Relaxed surfaces of MgGa2Al (Pnma)

Miller indices refer to the conventional cell with roughly a = 7.2 Å, b = 4.0 Å, c = 10.0 Å. A slab's termination, or an adsorbate's site, needn't be the most stable one. Unless it was free, the lattice is the bulk crystal's, which may come from another functional.

A (210) slab (16 Al, 32 Ga and 16 Mg atoms), relaxed in PBEsol:
64
Lattice="10.0469 0 0 0 10.7613 0 0 0 24.1613" pbc="T T F"
Ga 3.431 4.738 7.146
Ga 1.592 10.119 7.146
Mg 3.155 1.795 7.564
Mg 1.868 7.176 7.564
Ga 0.311 1.603 7.715
Ga 4.713 6.984 7.715
Al 0.949 4.222 7.856
Al 4.074 9.602 7.856
Ga 5.305 3.491 8.468
Ga 9.765 8.871 8.468
Al 5.817 0.87 8.556
Al 9.253 6.251 8.556
Mg 8.198 3.261 8.741
Mg 6.873 8.642 8.741
Ga 8.368 0.351 8.86
Ga 6.703 5.732 8.86
Ga 1.692 2.523 9.892
Ga 3.332 7.903 9.892
Mg 3.167 4.989 10.041
Mg 1.857 10.37 10.041
Al 4.15 1.993 10.526
Ga 0.288 4.69 10.524
Al 0.873 7.374 10.526
Ga 4.735 10.07 10.524
Ga 9.766 1.315 11.004
Ga 5.305 6.695 11.004
Al 5.871 4.069 11.121
Al 9.199 9.45 11.121
Mg 6.917 1.036 11.426
Mg 8.153 6.416 11.426
Ga 8.332 3.5 11.625
Ga 6.738 8.88 11.625
Ga 3.309 0.313 12.536
Ga 1.715 5.694 12.536
Mg 1.894 2.777 12.735
Mg 3.13 8.158 12.735
Al 4.176 5.125 13.04
Al 0.848 10.505 13.04
Ga 4.742 2.498 13.157
Ga 0.281 7.879 13.157
Al 9.174 1.82 13.635
Ga 9.759 4.504 13.637
Al 5.897 7.2 13.635
Ga 5.312 9.884 13.637
Mg 6.88 4.205 14.121
Mg 8.19 9.585 14.121
Ga 6.715 1.29 14.269
Ga 8.355 6.671 14.269
Ga 3.344 3.462 15.301
Ga 1.679 8.842 15.301
Mg 3.174 0.552 15.42
Mg 1.849 5.933 15.42
Al 0.793 2.943 15.605
Al 4.23 8.323 15.605
Ga 0.282 0.322 15.693
Ga 4.742 5.703 15.693
Al 9.097 4.972 16.305
Al 5.973 10.353 16.305
Ga 5.334 2.21 16.447
Ga 9.736 7.59 16.447
Mg 8.179 2.018 16.597
Mg 6.892 7.399 16.597
Ga 6.616 4.455 17.016
Ga 8.455 9.836 17.016

A (013) slab (20 Al, 40 Ga and 20 Mg atoms), relaxed in PBEsol:
80
Lattice="7.0604 0 0 0 15.7906 0 0 0 26.306" pbc="T T F"
Ga 0.726 4.335 7.151
Ga 1.6 6.834 7.175
Ga 2.804 12.23 7.151
Ga 1.931 14.729 7.175
Mg 1.762 1.818 7.5
Mg 1.768 9.713 7.5
Al 3.279 4.814 8.033
Al 0.251 12.71 8.033
Al 4.006 7.551 8.129
Al 6.584 15.446 8.129
Mg 5.466 2.641 8.28
Mg 5.125 10.537 8.28
Ga 3.937 0.225 8.422
Ga 6.654 8.12 8.422
Ga 5.877 5.526 8.611
Ga 4.713 13.421 8.611
Ga 1.487 3.766 9.786
Ga 2.043 11.661 9.786
Ga 0.394 1.277 9.977
Ga 3.137 9.172 9.977
Mg 1.712 6.681 10.096
Mg 1.818 14.576 10.096
Al 3.163 1.761 10.484
Al 0.367 9.656 10.484
Al 4.046 4.509 10.649
Al 6.544 12.405 10.649
Mg 5.295 7.442 10.982
Mg 5.295 15.337 10.982
Ga 6.733 4.985 11.19
Ga 3.858 12.881 11.19
Ga 5.675 2.517 11.358
Ga 4.915 10.412 11.358
Ga 1.482 0.627 12.333
Ga 2.048 8.522 12.333
Ga 3.191 6.079 12.575
Ga 0.339 13.975 12.575
Mg 1.773 3.555 12.678
Mg 1.757 11.45 12.678
Al 3.973 1.36 13.156
Al 0.443 6.535 13.15
Al 6.618 9.256 13.156
Al 3.088 14.43 13.15
Mg 5.303 4.34 13.628
Mg 5.288 12.236 13.628
Ga 6.721 1.816 13.731
Ga 3.869 9.711 13.731
Ga 5.013 7.269 13.973
Ga 5.578 15.164 13.973
Ga 2.145 5.378 14.948
Ga 1.385 13.274 14.948
Ga 3.203 2.91 15.116
Ga 0.328 10.805 15.116
Mg 1.765 0.453 15.324
Mg 1.765 8.349 15.324
Al 0.516 3.386 15.658
Al 3.014 11.281 15.658
Al 6.693 6.135 15.822
Al 3.897 14.03 15.822
Mg 5.242 1.215 16.21
Mg 5.349 9.11 16.21
Ga 3.924 6.619 16.329
Ga 6.667 14.514 16.329
Ga 5.017 4.13 16.52
Ga 5.574 12.025 16.52
Ga 2.347 2.369 17.695
Ga 1.183 10.265 17.695
Ga 0.407 7.671 17.885
Ga 3.124 15.566 17.885
Mg 1.935 5.254 18.026
Mg 1.595 13.149 18.026
Al 0.476 0.344 18.177
Al 3.054 8.239 18.177
Al 6.81 3.081 18.273
Al 3.781 10.976 18.273
Mg 5.292 6.078 18.806
Mg 5.298 13.973 18.806
Ga 5.13 1.061 19.131
Ga 5.461 8.957 19.131
Ga 4.256 3.561 19.155
Ga 6.334 11.456 19.155

A (213) slab (24 Al, 48 Ga and 24 Mg atoms), relaxed in PBEsol:
96
Lattice="10.7613 0 0 -1.5677 12.8383 0 0 0 27.571" pbc="T T F"
Ga -0.931 12.76 7.233
Mg 8.639 0.237 7.554
Ga 8.733 10.463 7.984
Mg 2.979 1.217 8.08
Ga 5.927 1.181 8.143
Al -0.037 2.25 8.484
Ga 4.653 3.544 8.478
Al 0.639 10.987 8.515
Ga 8.082 2.771 8.747
Ga 6.785 5.035 8.816
Al -0.485 8.426 8.823
Al 1.985 4.06 8.899
Mg 9.682 5.177 9.106
Ga 2.264 8.934 9.082
Mg 3.629 11.444 9.082
Ga 6.459 11.004 9.23
Ga 1.377 6.529 9.621
Mg 4.26 6.121 9.846
Ga 5.323 8.741 9.822
Mg 9.008 12.463 10.128
Al 7.523 0.586 10.403
Al 8.153 9.276 10.479
Ga 1.182 12.561 10.501
Ga 4.9 1.221 10.706
Ga 1.509 2.016 10.697
Al 7.162 6.735 10.784
Al 9.576 2.512 11.032
Ga 3.667 3.54 11.02
Ga -0.827 7.251 11.218
Mg 6.589 3.517 11.264
Ga 3.287 9.603 11.427
Mg 0.433 9.886 11.351
Mg 1.12 4.591 12.008
Ga 9.016 4.907 11.98
Mg 5.791 10.826 12.041
Ga 2.388 7.18 12.067
Al 5.075 7.723 12.426
Ga 8.712 10.853 12.506
Al 2.828 11.917 12.504
Ga 9.109 0.352 12.588
Ga 0.1 12.418 12.945
Al 6.441 0.917 12.974
Al 4.107 5.156 12.988
Ga 0.507 1.927 13.127
Ga 6.765 5.65 13.285
Mg 3.448 1.935 13.351
Mg 8.097 8.213 13.427
Ga 0.216 7.944 13.511
Mg 8.794 2.967 14.144
Ga 5.913 3.236 14.06
Mg 2.681 9.245 14.22
Ga -0.636 5.53 14.286
Ga 5.622 9.252 14.444
Al 2.022 6.023 14.584
Al -0.312 10.262 14.597
Ga 4.462 11.6 14.626
Ga 7.781 10.828 14.983
Ga 8.178 0.327 15.065
Al 1.054 3.457 15.145
Al 1.733 12.101 15.067
Mg 0.338 0.354 15.53
Ga 3.741 3.999 15.504
Ga 7.875 6.273 15.591
Mg 5.009 6.589 15.563
Ga 2.842 1.576 16.144
Mg 5.696 1.293 16.22
Mg -0.46 7.662 16.307
Ga 6.956 3.928 16.353
Al 7.315 8.667 16.539
Ga 2.462 7.639 16.551
Al 9.729 4.444 16.787
Ga 4.62 9.164 16.874
Ga 1.229 9.958 16.865
Al 8.737 1.903 17.092
Ga 3.38 11.457 17.07
Al 9.368 10.594 17.168
Mg 6.315 11.554 17.443
Ga 0.807 2.438 17.749
Mg 1.869 5.059 17.725
Ga 4.753 4.651 17.95
Ga 10.431 0.176 18.341
Ga 3.865 2.246 18.489
Mg 7.209 6.002 18.465
Mg 0.932 12.573 18.489
Al 6.614 2.754 18.748
Al 4.144 7.12 18.672
Ga -0.656 6.144 18.755
Ga 8.808 8.408 18.824
Al 5.49 0.192 19.056
Ga 1.476 7.636 19.093
Al 6.166 8.93 19.087
Ga 0.202 9.999 19.428
Mg 3.15 9.963 19.491
Ga 8.158 0.717 19.587
Mg 8.251 10.942 20.017
Ga 5.492 11.258 20.338

A (211) slab (20 Al, 40 Ga and 20 Mg atoms), relaxed in PBEsol:
80
Lattice="10.7613 0 0 3.0645 10.3941 0 0 0 26.3214" pbc="T T F"
Ga 2.561 6.242 7.191
Ga 3.647 2.337 7.527
Al 5.05 6.927 7.485
Ga 1.397 1.014 7.729
Ga 9.055 4.135 7.866
Ga 11.103 7.437 7.87
Mg 8.289 7.767 7.924
Mg 6.64 2.517 7.952
Mg 1.182 3.885 8.039
Al 9.571 1.565 8.052
Ga 4.967 0.219 8.286
Mg 2.824 9.005 8.273
Ga 5.747 9.244 8.318
Al 10.656 10.063 8.302
Ga 6.837 5.35 8.572
Al 4.139 4.613 8.739
Ga 10.156 5.664 9.671
Al 2.079 6.296 9.886
Ga 0.563 1.879 10.155
Mg 3.507 1.95 10.379
Ga 9.152 0.308 10.469
Ga 5.964 3.53 10.517
Mg 5.096 7.16 10.462
Al 6.461 0.922 10.561
Ga 7.917 6.83 10.578
Mg 8.831 3.213 10.697
Al 7.424 9.412 10.698
Mg 10.464 8.313 10.759
Ga 4.796 10.053 10.799
Ga 2.644 8.509 11.15
Al 11.816 4.128 11.312
Ga 3.719 4.727 11.437
Ga 7.086 4.983 12.333
Al 9.715 5.596 12.394
Ga 8.203 1.218 12.738
Ga 9.073 9.994 12.851
Al 3.335 0.236 13.019
Mg 0.389 1.321 12.983
Ga 2.852 2.815 13.079
Mg 1.978 6.496 13.075
Mg 5.719 2.533 13.246
Ga 4.845 6.214 13.242
Mg 7.308 7.707 13.338
Al 4.361 8.793 13.302
Ga 12.449 9.428 13.47
Ga 10.255 7.81 13.583
Al 8.743 3.433 13.928
Ga 11.372 4.046 13.988
Ga 3.978 4.301 14.884
Al 6.642 4.901 15.009
Ga 5.053 0.52 15.171
Ga 5.966 9.369 15.523
Mg 7.994 0.715 15.562
Mg 9.627 5.815 15.625
Al 3.337 10.01 15.623
Ga 10.541 2.198 15.743
Ga 1.733 5.498 15.805
Al 11.997 8.106 15.761
Mg 2.6 1.868 15.86
Mg 4.19 7.078 15.942
Ga 9.306 8.72 15.853
Ga 7.133 7.15 16.166
Al 5.617 2.733 16.435
Ga 8.302 3.365 16.651
Al 3.558 4.415 17.582
Ga 11.621 3.678 17.75
Mg 4.873 0.023 18.048
Ga 2.729 8.81 18.035
Al 10.867 9.36 18.019
Ga 5.014 10.179 18.003
Mg 6.515 5.144 18.282
Al 8.887 7.464 18.269
Mg 10.169 1.261 18.398
Mg 11.818 6.511 18.369
Ga 7.355 1.591 18.452
Ga 9.404 4.893 18.455
Ga 6.3 8.014 18.592
Al 2.647 2.101 18.836
Ga 4.05 6.691 18.795
Ga 5.135 2.786 19.13

A (101) slab (8 Al, 16 Ga and 8 Mg atoms), relaxed in PBEsol:
32
Lattice="4.0607 0 0 0 12.2796 0 0 0 25.1994" pbc="T T F"
Mg 1.015 4.901 7.224
Ga 3.046 6.831 7.289
Ga 3.046 2.892 7.93
Ga 3.046 9.361 7.949
Ga 1.015 1.2 7.996
Al 1.015 10.848 8.763
Mg 1.015 7.689 9.232
Al 3.046 5.216 9.498
Al 1.015 3.212 9.895
Mg 3.046 0.728 10.067
Al 3.046 9.817 10.593
Ga 1.015 5.537 11.287
Ga 3.046 7.286 11.364
Ga 1.015 11.357 11.478
Ga 1.015 1.594 12.008
Mg 3.046 3.598 12.266
Mg 1.015 8.681 12.933
Ga 3.046 10.686 13.191
Ga 3.046 0.923 13.721
Ga 1.015 4.993 13.836
Ga 3.046 6.742 13.913
Al 1.015 2.462 14.607
Mg 1.015 11.551 15.133
Al 3.046 9.068 15.304
Al 1.015 7.064 15.701
Mg 3.046 4.59 15.968
Al 3.046 1.432 16.436
Ga 1.015 2.918 17.25
Ga 3.046 11.079 17.204
Ga 1.015 9.388 17.27
Ga 1.015 5.449 17.911
Mg 3.046 7.379 17.975

A (103) slab (16 Al, 32 Ga and 16 Mg atoms), relaxed in PBEsol:
64
Lattice="4.0607 0 0 0 23.4431 0 0 0 25.6444" pbc="T T F"
Ga 3.046 18.786 7.316
Mg 3.046 22.735 7.397
Al 1.015 20.457 7.512
Ga 3.046 6.89 7.594
Ga 3.046 12.181 7.598
Ga 3.046 16.204 7.836
Mg 3.046 3.363 7.859
Al 3.046 9.497 7.86
Ga 1.015 1.306 8.139
Ga 1.015 5.348 8.185
Mg 1.015 14.241 8.357
Ga 1.015 10.86 8.987
Al 1.015 8.016 9.09
Mg 1.015 17.848 9.192
Al 3.046 20.399 9.504
Ga 1.015 22.395 9.514
Ga 3.046 1.362 10.068
Al 1.015 3.288 10.16
Mg 3.046 5.749 10.337
Ga 3.046 12.858 10.303
Al 3.046 15.673 10.461
Mg 3.046 9.483 10.876
Ga 3.046 18.473 11.298
Ga 3.046 22.403 11.291
Ga 1.015 11.411 11.519
Ga 1.015 7.485 11.651
Al 1.015 14.118 11.723
Ga 1.015 16.833 11.881
Mg 1.015 20.496 11.998
Mg 1.015 0.748 12.235
Al 3.046 3.104 12.173
Ga 1.015 4.949 12.315
Ga 3.046 7.809 13.329
Mg 3.046 12.01 13.409
Al 1.015 9.654 13.471
Mg 3.046 15.705 13.646
Ga 3.046 19.368 13.763
Al 3.046 22.083 13.922
Ga 3.046 5.273 13.993
Ga 3.046 1.347 14.126
Ga 1.015 17.728 14.346
Ga 1.015 13.798 14.353
Mg 1.015 3.276 14.769
Al 1.015 20.528 15.183
Mg 1.015 7.01 15.308
Ga 1.015 23.344 15.342
Al 3.046 9.47 15.485
Ga 1.015 11.396 15.577
Ga 3.046 13.807 16.13
Al 1.015 15.802 16.14
Mg 3.046 18.353 16.452
Al 3.046 4.743 16.554
Ga 3.046 1.899 16.657
Mg 3.046 21.961 17.287
Ga 3.046 7.411 17.46
Ga 3.046 11.452 17.505
Al 1.015 3.262 17.784
Mg 1.015 9.395 17.785
Ga 1.015 19.997 17.808
Ga 1.015 0.577 18.046
Ga 1.015 5.868 18.051
Al 3.046 15.744 18.133
Mg 1.015 13.467 18.247
Ga 1.015 17.415 18.328

A (114) slab (24 Al, 48 Ga and 24 Mg atoms), relaxed in PBEsol:
96
Lattice="8.1448 0 0 -0.0468 17.2971 0 0 0 27.1784" pbc="T T F"
Ga 4.121 3.008 7.533
Mg 5.031 5.623 7.987
Mg 2.094 7.506 8.039
Ga 2.295 4.707 8.15
Ga 7.318 7.105 8.23
Ga 3.031 12.887 8.245
Al 4.268 0.455 8.291
Ga 7.463 9.741 8.323
Ga 2.614 10.289 8.378
Al 4.913 8.614 8.509
Ga 0.005 15.231 8.548
Al 5.282 11.354 8.634
Mg 0.161 12.437 8.789
Mg 5.21 14.596 8.779
Al 6.146 2.424 8.993
Ga 1.788 17.149 9.082
Ga 6.475 17.065 9.578
Mg 8.131 4.654 9.774
Ga 0.245 1.756 10.075
Mg 2.933 2.534 10.065
Al 2.239 14.659 10.128
Al 2.902 5.843 10.492
Ga 5.513 6.907 10.536
Ga 0.85 10.088 10.478
Ga 5.229 4.262 10.613
Ga 0.529 7.445 10.577
Al 3.178 8.596 10.702
Ga 6.02 12.559 10.796
Al 3.906 16.872 10.914
Mg 3.13 11.771 10.99
Mg 6.183 9.677 11.093
Ga 7.887 14.399 11.18
Ga 4.402 14.347 11.752
Mg 0.943 16.99 11.943
Mg 6.124 1.781 12.011
Al 0.158 11.903 12.227
Ga 6.278 16.238 12.166
Al 0.837 2.929 12.425
Ga 3.309 4.078 12.493
Ga 6.916 7.283 12.635
Ga 3.245 1.371 12.701
Ga 6.864 4.618 12.659
Al 1.155 5.768 12.692
Al 1.896 14.04 12.835
Ga 3.877 9.74 12.936
Mg 4.047 6.889 13.133
Mg 1.046 8.97 13.14
Ga 5.814 11.579 13.303
Ga 2.284 11.554 13.875
Mg 7.052 14.163 14.038
Mg 4.051 16.244 14.045
Ga 4.221 13.393 14.243
Al 6.202 9.093 14.344
Al 6.99 0.068 14.487
Ga 1.281 1.217 14.519
Ga 4.9 4.465 14.477
Ga 1.182 15.85 14.544
Ga 4.836 1.757 14.686
Al 7.307 2.906 14.753
Ga 1.82 6.895 15.012
Al 7.94 11.23 14.951
Mg 2.021 4.055 15.167
Mg 7.155 6.143 15.235
Ga 3.696 8.786 15.426
Ga 0.211 8.733 15.998
Mg 1.915 13.456 16.085
Mg 4.968 11.362 16.188
Al 4.192 6.261 16.265
Ga 2.078 10.574 16.382
Al 4.92 14.536 16.476
Ga 2.916 1.574 16.565
Ga 7.569 15.688 16.601
Ga 2.585 16.226 16.643
Ga 7.248 13.045 16.7
Al 5.196 17.29 16.686
Al 5.859 8.474 17.05
Mg 5.211 3.302 17.113
Ga 7.9 4.08 17.103
Mg 0.014 1.182 17.404
Ga 1.623 6.068 17.6
Ga 6.31 5.983 18.097
Al 1.999 3.412 18.185
Mg 2.888 8.537 18.399
Mg 7.937 10.695 18.389
Al 2.816 11.779 18.545
Ga 8.093 7.902 18.63
Al 3.185 14.519 18.67
Ga 5.484 12.843 18.801
Al 3.877 5.38 18.888
Ga 5.067 10.246 18.933
Ga 0.635 13.392 18.856
Ga 0.78 16.028 18.948
Ga 5.85 1.128 19.029
Mg 6.004 15.627 19.14
Mg 3.113 0.213 19.191
Ga 4.024 2.828 19.646

A (113) slab (20 Al, 40 Ga and 20 Mg atoms), relaxed in PBEsol with the first 26 atoms held:
80
Lattice="8.1448 0 0 -2.0713 14.5759 0 0 0 25.9058" pbc="T T F"
Ga 5.389 6.995 10.931
Ga 0.684 7.58 11.017
Mg 3.031 2.59 11.128
Al 2.924 5.892 11.111
Mg 6.103 9.863 11.142
Ga 6.425 0.029 11.268
Ga 0.209 1.919 11.467
Ga 5.294 4.341 11.459
Al 0.089 12.232 12.013
Al 1.888 14.369 12.362
Ga 6.9 7.685 12.915
Ga 3.84 10.106 12.907
Ga 5.769 11.997 13.106
Mg 6.091 2.162 13.232
Mg 1.018 9.436 13.246
Al 1.125 6.134 13.263
Ga 3.365 4.445 13.357
Ga 6.804 5.03 13.444
Al 0.899 3.341 13.538
Mg 1.006 0.04 13.555
Mg 4.078 7.313 13.568
Ga 2.329 12.054 13.695
Ga 3.27 1.791 13.885
Ga 4.258 13.945 13.893
Al 6.21 9.682 14.439
Al -0.136 11.819 14.788
Al 6.484 2.679 7.354
Al -0.103 4.811 7.843
Ga 2.148 0.478 7.92
Ga 2.959 12.654 7.934
Ga 3.973 2.451 8.204
Mg 5.173 14.438 8.193
Mg 2.061 7.198 8.399
Ga -0.762 9.612 8.386
Ga 2.486 10.069 8.38
Al 5.167 11.16 8.512
Mg 0.094 12.325 8.541
Mg 5.103 5.176 8.652
Al 4.828 8.399 8.673
Ga 0.559 2.352 8.876
Ga 2.324 4.44 8.912
Ga -0.859 7.055 8.912
Al 4.307 0.092 9.592
Al 6.087 2.359 10.019
Ga 0.761 10.209 10.493
Ga 5.93 12.693 10.467
Ga -0.294 14.545 10.642
Mg 0.017 4.711 10.817
Al 3.141 8.71 10.848
Mg 3.061 11.923 10.782
Ga 1.797 7.564 15.283
Ga 4.823 5.159 15.395
Ga 3.643 9.471 15.521
Al 7.291 3.642 15.709
Mg 7.114 6.858 15.692
Mg 1.971 14.269 15.662
Al 7.046 0.844 15.911
Ga 1.472 1.942 15.868
Ga 4.746 2.522 15.854
Mg 5.011 12.13 16.011
Mg 2.057 4.771 16.188
Ga 0.229 9.473 16.199
Ga 2.103 11.45 16.268
Ga -0.852 13.873 16.294
Al 4.002 7.135 17.029
Al 5.785 9.389 17.189
Ga -0.224 5.028 17.927
Ga 1.374 7.125 17.904
Al 5.304 1.13 18.092
Ga 2.926 2.654 18.112
Mg 5.154 4.337 18.143
Mg -0.217 11.81 18.256
Al 2.824 12.94 18.27
Ga 2.734 0.012 18.375
Mg -0.022 2.254 18.379
Mg 2.706 9.712 18.4
Ga 5.502 13.977 18.387
Ga 6.301 7.043 18.485
Ga 5.018 11.393 18.84
Ga -0.19 9.079 18.909

A (102) slab (12 Al, 24 Ga and 12 Mg atoms), relaxed in PBEsol:
48
Lattice="4.0607 0 0 0 17.3302 0 0 0 27.6209" pbc="T T F"
Mg 3.046 17.31 7.559
Mg 3.046 3.633 8.432
Ga 1.015 1.642 8.464
Ga 3.046 7.051 8.66
Al 3.046 14.608 8.73
Ga 1.015 5.468 9.103
Ga 1.015 16.222 9.161
Al 3.046 9.608 9.318
Ga 3.046 12.266 9.822
Al 1.015 7.974 10.313
Ga 3.046 1.389 10.378
Ga 1.015 10.76 10.7
Al 1.015 3.211 10.773
Ga 3.046 16.171 10.966
Mg 1.015 14.062 11.143
Mg 3.046 5.576 11.26
Mg 1.015 0.361 12.3
Mg 3.046 9.116 12.321
Ga 3.046 12.549 12.592
Al 3.046 2.689 12.733
Ga 1.015 7.079 12.766
Ga 1.015 4.508 13.142
Ga 1.015 10.907 13.296
Al 3.046 15.283 13.403
Al 1.015 13.552 14.218
Ga 3.046 0.598 14.325
Ga 3.046 6.998 14.479
Ga 3.046 4.426 14.855
Al 1.015 8.817 14.888
Ga 1.015 16.286 15.029
Mg 1.015 2.389 15.3
Mg 3.046 11.145 15.321
Mg 1.015 5.929 16.361
Mg 3.046 14.774 16.478
Ga 1.015 12.665 16.655
Al 3.046 8.294 16.848
Ga 3.046 0.746 16.921
Ga 1.015 10.117 17.243
Al 3.046 3.532 17.308
Ga 1.015 16.57 17.799
Al 1.015 1.897 18.303
Ga 3.046 6.037 18.518
Ga 3.046 12.614 18.46
Al 1.015 14.228 18.891
Ga 1.015 4.455 18.961
Mg 1.015 7.872 19.189
Ga 3.046 9.864 19.157
Mg 1.015 11.526 20.062

A (011) slab (12 Al, 24 Ga and 12 Mg atoms), relaxed in PBEsol:
48
Lattice="7.0604 0 0 0 10.8365 0 0 0 26.0751" pbc="T T F"
Mg 1.675 8.312 7.418
Mg 5.557 9.573 7.821
Ga 1.432 0.168 8.03
Ga 1.972 5.639 8.215
Al 3.934 1.143 8.58
Ga 6.565 1.838 8.682
Ga 3.981 7.386 8.732
Al 6.643 6.729 8.812
Ga 3.025 3.502 9.273
Al 0.28 4.17 9.791
Ga 0.427 9.058 9.826
Al 3.134 9.673 9.898
Ga 4.8 5.223 10.162
Ga 5.645 10.788 10.416
Mg 1.628 1.378 10.789
Mg 1.929 6.83 10.901
Mg 5.117 2.577 11.315
Mg 5.249 7.933 11.329
Ga 2.09 4.051 11.906
Ga 1.462 9.539 12.146
Al 6.597 5.051 12.343
Al 3.943 10.568 12.45
Ga 3.926 5.755 12.718
Ga 6.714 0.464 12.792
Ga 0.347 7.329 13.283
Ga 3.134 2.038 13.357
Al 3.117 8.062 13.625
Al 0.464 2.742 13.732
Ga 5.598 9.09 13.929
Ga 4.97 3.742 14.169
Mg 1.811 10.696 14.746
Mg 1.943 5.216 14.76
Mg 5.131 0.963 15.174
Mg 5.433 6.415 15.286
Ga 1.415 7.842 15.659
Ga 2.26 2.57 15.913
Al 3.926 8.956 16.177
Ga 6.633 9.571 16.249
Al 6.78 3.623 16.285
Ga 4.035 4.292 16.802
Ga 3.079 0.408 17.343
Al 0.417 1.065 17.263
Ga 0.495 5.955 17.393
Al 3.127 6.65 17.495
Ga 5.088 2.154 17.86
Ga 5.628 7.625 18.045
Mg 1.503 9.057 18.254
Mg 5.386 10.318 18.657

A (213) slab (24 Al, 48 Ga and 24 Mg atoms), relaxed in PBEsol:
96
Lattice="10.7613 0 0 -1.5677 12.8383 0 0 0 26.1984" pbc="T T F"
Ga 0.919 11.867 7.268
Mg 5.805 2.856 7.443
Mg -0.461 9.382 7.371
Ga 7.666 10.714 7.364
Ga 8.856 2.991 7.466
Al 2.956 3.971 7.726
Al 3.412 12.582 7.804
Ga 0.322 4.391 7.95
Ga 7.565 5.267 7.862
Ga 9.789 6.722 7.996
Al 2.508 9.864 8.145
Mg 7.997 0.447 8.223
Al 4.96 5.748 8.237
Ga 5.188 10.63 8.229
Ga -1.402 12.702 8.337
Mg 1.944 6.816 8.423
Ga 4.471 8.204 8.995
Mg 2.672 1.309 9.069
Mg 7.383 7.896 9.18
Al 10.475 2.261 9.61
Ga 8.822 10.376 9.705
Ga 5.583 1.328 9.807
Al 0.619 10.984 9.869
Ga 7.809 2.875 10.05
Ga 4.459 3.669 9.973
Al -0.409 8.258 10.187
Al 1.811 4.136 10.262
Ga 6.622 5.195 10.374
Mg 9.574 5.226 10.439
Ga 6.449 11.274 10.491
Ga 2.283 8.865 10.642
Mg 3.571 11.499 10.716
Mg 4.185 6.273 11.322
Ga 1.339 6.467 11.302
Ga 5.49 8.889 11.387
Mg 8.903 12.566 11.414
Al 7.427 0.706 11.721
Ga 1.375 2.04 11.845
Ga 1.082 12.624 11.825
Al 8.139 9.279 11.933
Al 9.484 2.575 12.222
Ga 4.804 1.213 12.343
Al 7.158 6.758 12.326
Ga 3.552 3.55 12.386
Ga -0.886 7.27 12.636
Mg 6.471 3.553 12.73
Mg 0.422 9.941 12.744
Ga 3.315 9.615 12.907
Ga 8.943 4.882 13.292
Mg 1.075 4.555 13.454
Mg 5.788 10.944 13.469
Ga 2.383 7.227 13.562
Ga 8.706 10.947 13.812
Ga 9.022 0.446 13.856
Al 5.1 7.739 13.872
Al 2.774 11.922 13.976
Al 4.119 5.217 14.266
Ga 0.414 1.872 14.373
Ga 0.121 12.457 14.353
Al 6.399 0.953 14.477
Mg 3.356 1.93 14.784
Ga 6.769 5.608 14.812
Ga 0.157 8.03 14.896
Mg 8.073 8.224 14.877
Mg 8.687 2.998 15.483
Ga 9.975 5.631 15.557
Ga 5.809 3.223 15.708
Mg 2.684 9.271 15.759
Ga 5.636 9.302 15.825
Al -0.314 10.361 15.936
Al 1.906 6.239 16.012
Ga 4.449 11.622 16.149
Ga 7.799 10.828 16.225
Al 0.878 3.513 16.329
Ga 8.243 0.331 16.391
Ga 3.436 4.12 16.493
Al 1.783 12.236 16.588
Mg 4.875 6.601 17.018
Mg 0.393 0.35 17.129
Ga 7.787 6.293 17.203
Mg -0.447 7.681 17.775
Ga 2.899 1.795 17.861
Mg 5.829 1.212 17.975
Ga 7.07 3.867 17.969
Al 7.298 8.749 17.961
Al 9.75 4.633 18.053
Ga 2.47 7.775 18.202
Ga 1.175 10.105 18.249
Ga 4.693 9.23 18.336
Al 8.847 1.915 18.394
Al 9.302 10.526 18.472
Ga 3.402 11.505 18.733
Ga 4.592 3.783 18.834
Mg 1.958 5.115 18.827
Mg 6.453 11.641 18.755
Ga 0.578 2.63 18.93

A (012) slab (16 Al, 32 Ga and 16 Mg atoms), relaxed in PBEsol:
64
Lattice="7.0604 0 0 0 12.9189 0 0 0 27.7247" pbc="T T F"
Mg 1.704 8.231 7.457
Ga 1.45 5.461 7.571
Ga 0.667 3.002 7.848
Al 3.894 6.369 8.358
Ga 6.467 7.075 8.466
Mg 1.817 0.706 8.705
Al 3.238 3.676 8.678
Ga 1.901 10.734 8.712
Ga 5.893 4.52 9.153
Mg 5.44 1.655 9.312
Al 6.625 11.65 9.679
Ga 3.147 8.464 9.799
Ga 3.938 12.207 9.858
Al 0.324 8.966 10.151
Mg 1.635 6.009 10.397
Ga 1.406 3.052 10.57
Ga 4.931 9.898 10.829
Mg 5.251 6.89 11.117
Ga 0.395 0.634 11.235
Al 3.998 3.933 11.296
Al 3.13 1.197 11.636
Ga 6.679 4.503 11.782
Mg 1.887 11.134 11.754
Ga 2 8.221 12.225
Ga 5.64 2.096 12.349
Mg 5.303 12.095 12.599
Ga 3.135 5.841 12.892
Al 6.591 9.087 12.851
Ga 3.87 9.655 13.32
Al 0.4 6.412 13.393
Mg 1.727 3.386 13.457
Ga 1.426 0.427 13.687
Ga 4.956 7.309 14.038
Al 3.93 1.324 14.332
Mg 5.257 4.349 14.268
Ga 0.339 10.999 14.405
Ga 6.665 1.895 14.833
Al 3.06 11.568 14.874
Mg 1.773 8.56 15.126
Ga 2.109 5.639 15.375
Ga 5.53 12.434 15.5
Ga 3.149 3.232 15.943
Mg 5.417 9.521 15.971
Al 6.661 6.539 16.089
Al 0.467 3.803 16.429
Ga 3.925 7.101 16.49
Mg 1.721 0.846 16.608
Ga 1.401 10.757 16.896
Ga 4.936 4.684 17.154
Mg 5.165 1.727 17.328
Al 3.854 11.689 17.573
Ga 0.408 8.448 17.867
Ga 6.677 12.191 17.926
Al 3.095 9.005 18.045
Mg 1.91 6.081 18.412
Ga 2.363 3.216 18.571
Al 6.769 4.06 19.047
Mg 5.347 7.029 19.02
Ga 5.432 9.92 19.013
Ga 2.937 0.661 19.259
Al 0.364 1.366 19.367
Ga 4.197 4.734 19.877
Ga 4.98 2.274 20.153
Mg 5.234 12.424 20.268
